Relaxed structures: Cu(111) on Ti-ended CaTiO3(010) (orthorhombic perovskite structure)

The metal film is strained to fit the substrate, and the learned potential PET-MAD placed it. DFT then relaxed the substrate's upper half and the film's two nearest planes, with the rest of the film rigid.

The substrate's slab alone (24 Ca, 72 O and 24 Ti atoms), relaxed in r2SCAN+rVV10:
120
Lattice="5.3505 5.4347 0 -10.701 5.4347 0 0 0 32.8294" pbc="T T F"
O -2.329 2.584 5.5
O -5.696 5.302 5.5
O -0.345 5.302 5.5
O 5.006 5.302 5.5
O -7.679 8.019 5.5
O -2.329 8.019 5.5
Ca -5.434 2.987 5.691
Ca -0.084 2.986 5.691
Ca -7.94 5.704 5.69
Ca -2.589 5.704 5.69
Ca 2.761 5.704 5.69
Ca -5.434 8.421 5.691
O 1.079 1.613 7.121
O -3.752 4.331 7.121
O 1.599 4.331 7.121
O -4.272 7.048 7.121
O 1.079 7.048 7.121
O -3.751 9.766 7.121
Ti 0.002 0.054 7.351
Ti -2.675 2.772 7.351
Ti 2.675 2.772 7.351
Ti -5.349 5.489 7.351
Ti 0.002 5.489 7.351
Ti -2.675 8.206 7.351
O -1.594 1.084 7.67
O -6.43 3.801 7.67
O -1.079 3.801 7.67
O -6.944 6.518 7.67
O -1.594 6.518 7.67
O -6.43 9.235 7.67
Ca -0.034 2.488 9.345
O -3.073 2.814 9.313
O 2.278 2.814 9.313
Ca -7.991 5.206 9.345
Ca -2.64 5.206 9.345
Ca 2.71 5.206 9.345
O -10.303 5.531 9.313
O -4.952 5.531 9.313
O 0.398 5.531 9.313
Ca -5.385 7.923 9.345
Ca -0.034 7.923 9.345
O -3.073 8.249 9.313
O -1.557 1.139 10.911
O -6.469 3.857 10.911
O -1.118 3.857 10.911
O -6.907 6.574 10.911
O -1.557 6.574 10.911
O -6.469 9.291 10.911
Ti -2.68 2.702 11.201
Ti -5.346 5.419 11.201
Ti 0.005 5.419 11.201
Ti -8.031 8.137 11.201
Ti -2.68 8.137 11.201
Ti -5.346 10.854 11.201
O 1.117 1.579 11.523
O -3.793 4.296 11.523
O 1.558 4.296 11.523
O -4.233 7.013 11.523
O 1.117 7.013 11.523
O -3.793 9.731 11.523
O -2.249 2.604 13.118
Ca -5.295 2.952 13.139
Ca 0.055 2.952 13.139
O -5.778 5.322 13.118
O -0.427 5.322 13.118
O 4.923 5.321 13.118
Ca -8.082 5.67 13.14
Ca -2.731 5.67 13.14
Ca 2.619 5.67 13.14
O -7.6 8.039 13.118
O -2.249 8.039 13.118
Ca -5.295 8.387 13.139
O 1.13 1.533 14.683
O -3.807 4.25 14.683
O 1.543 4.25 14.683
O -4.22 6.967 14.683
O 1.13 6.967 14.683
O -3.807 9.685 14.683
Ti -0.021 0.068 14.989
Ti -2.656 2.785 14.989
Ti 2.694 2.785 14.989
Ti -5.372 5.502 14.989
Ti -0.021 5.502 14.989
Ti -2.656 8.22 14.989
O -1.553 1.116 15.343
O -6.475 3.834 15.343
O -1.125 3.834 15.343
O -6.903 6.551 15.343
O -1.553 6.551 15.343
O -6.475 9.268 15.343
O -3.11 2.788 16.919
O 2.24 2.788 16.919
O -10.268 5.506 16.919
O -4.918 5.506 16.919
O 0.433 5.506 16.919
O -3.11 8.223 16.919
Ca -0.092 2.539 17.064
Ca -7.936 5.256 17.064
Ca -2.586 5.256 17.064
Ca 2.765 5.256 17.064
Ca -5.443 7.974 17.064
Ca -0.092 7.974 17.064
O -1.467 1.285 18.559
O -6.561 4.002 18.559
O -1.211 4.002 18.559
O -6.818 6.72 18.559
O -1.467 6.719 18.559
O -6.561 9.437 18.559
Ti -2.776 2.629 18.724
Ti 2.574 2.629 18.724
Ti -5.253 5.346 18.724
Ti 0.098 5.346 18.724
Ti -2.776 8.063 18.724
Ti -5.253 10.781 18.724
O 1.166 1.545 19.09
O -3.845 4.263 19.09
O 1.506 4.263 19.09
O -4.184 6.98 19.09
O 1.166 6.98 19.09
O -3.845 9.697 19.09

The strained film alone (60 Cu atoms), relaxed in r2SCAN+rVV10:
60
Lattice="5.3505 5.4347 0 -10.701 5.4347 0 0 0 32.8294" pbc="T T F"
Cu 0.456 1.738 21.437
Cu -2.041 2.462 21.437
Cu -4.538 3.187 21.437
Cu 2.239 3.549 21.437
Cu -7.035 3.912 21.437
Cu -0.258 4.274 21.437
Cu -2.755 4.999 21.437
Cu 4.023 5.361 21.437
Cu -5.252 5.723 21.437
Cu 1.526 6.085 21.437
Cu -7.749 6.448 21.437
Cu -0.971 6.81 21.437
Cu -3.468 7.535 21.437
Cu -5.965 8.259 21.437
Cu -4.182 10.071 21.437
Cu -1 1.387 23.428
Cu -3.497 2.112 23.428
Cu 0.783 3.198 23.428
Cu -1.714 3.923 23.428
Cu -4.211 4.648 23.428
Cu 2.567 5.01 23.428
Cu -6.708 5.372 23.428
Cu 0.07 5.735 23.428
Cu -9.204 6.097 23.428
Cu -2.427 6.459 23.428
Cu -4.924 7.184 23.428
Cu -7.421 7.909 23.428
Cu -0.644 8.271 23.428
Cu -3.141 8.995 23.428
Cu -5.638 9.72 23.428
Cu 0.042 0.312 25.438
Cu 1.826 2.124 25.438
Cu -0.671 2.849 25.438
Cu -3.168 3.573 25.438
Cu 3.609 3.936 25.438
Cu -5.665 4.298 25.438
Cu 1.113 4.66 25.438
Cu -8.162 5.023 25.438
Cu -1.384 5.385 25.438
Cu -3.881 6.109 25.438
Cu 2.896 6.472 25.438
Cu -6.378 6.834 25.438
Cu 0.399 7.196 25.438
Cu -2.098 7.921 25.438
Cu -4.595 8.646 25.438
Cu 0.399 1.762 27.494
Cu -2.098 2.486 27.494
Cu -4.595 3.211 27.494
Cu 2.183 3.573 27.494
Cu -7.092 3.936 27.494
Cu -0.314 4.298 27.494
Cu -2.811 5.023 27.494
Cu 3.966 5.385 27.494
Cu -5.308 5.747 27.494
Cu 1.469 6.109 27.494
Cu -7.805 6.472 27.494
Cu -1.028 6.834 27.494
Cu -3.525 7.559 27.494
Cu -6.021 8.283 27.494
Cu -4.238 10.095 27.494
